Relaxed point defects in Hf2Cu2Ga3 (Cmcm)

Each is one defect in a periodic cell, named by the atoms that it adds and removes. Nearby atoms may have rearranged, and its site needn't be the most stable one. Unless it was free, the lattice is the bulk crystal's, which may come from another functional.

One interstitial He atom (Cu8Ga12HeHf8), relaxed in r2SCAN with the lattice free:
29
Lattice="0 0 -13.0514 -4.0131 0.0015 -19.5771 6.0165 8.6463 39.1541" pbc="T T T"
Ga -2.012 1.07 -19.945
Ga -2.012 1.07 -15.946
Ga -2.079 1.093 -13.532
Hf 0.117 0.556 -11.42
He -1.383 1.682 -11.42
Ga -2.079 1.093 -9.308
Hf -0.032 2.668 -8.158
Cu 0.031 5.226 -6.851
Hf -0.101 0.633 -4.894
Ga 0.004 3.645 -4.894
Cu 0.031 5.226 -2.937
Hf -0.032 2.668 -1.631
Cu -0.094 5.195 -0.352
Cu 1.976 3.32 0.365
Ga -0.038 3.753 1.631
Cu 1.976 3.32 2.897
Cu -0.094 5.195 3.615
Ga 1.976 4.915 4.77
Cu 1.953 3.487 6.747
Hf 1.982 5.91 8.157
Cu 1.953 3.487 9.568
Hf 1.984 7.84 11.392
Ga 1.976 4.915 11.544
Hf 2.017 5.875 14.683
Ga 3.988 7.502 15.915
Hf 1.984 7.84 17.973
Ga 4.028 7.427 19.955
Ga 4.028 7.427 22.462
Ga 3.988 7.502 26.502
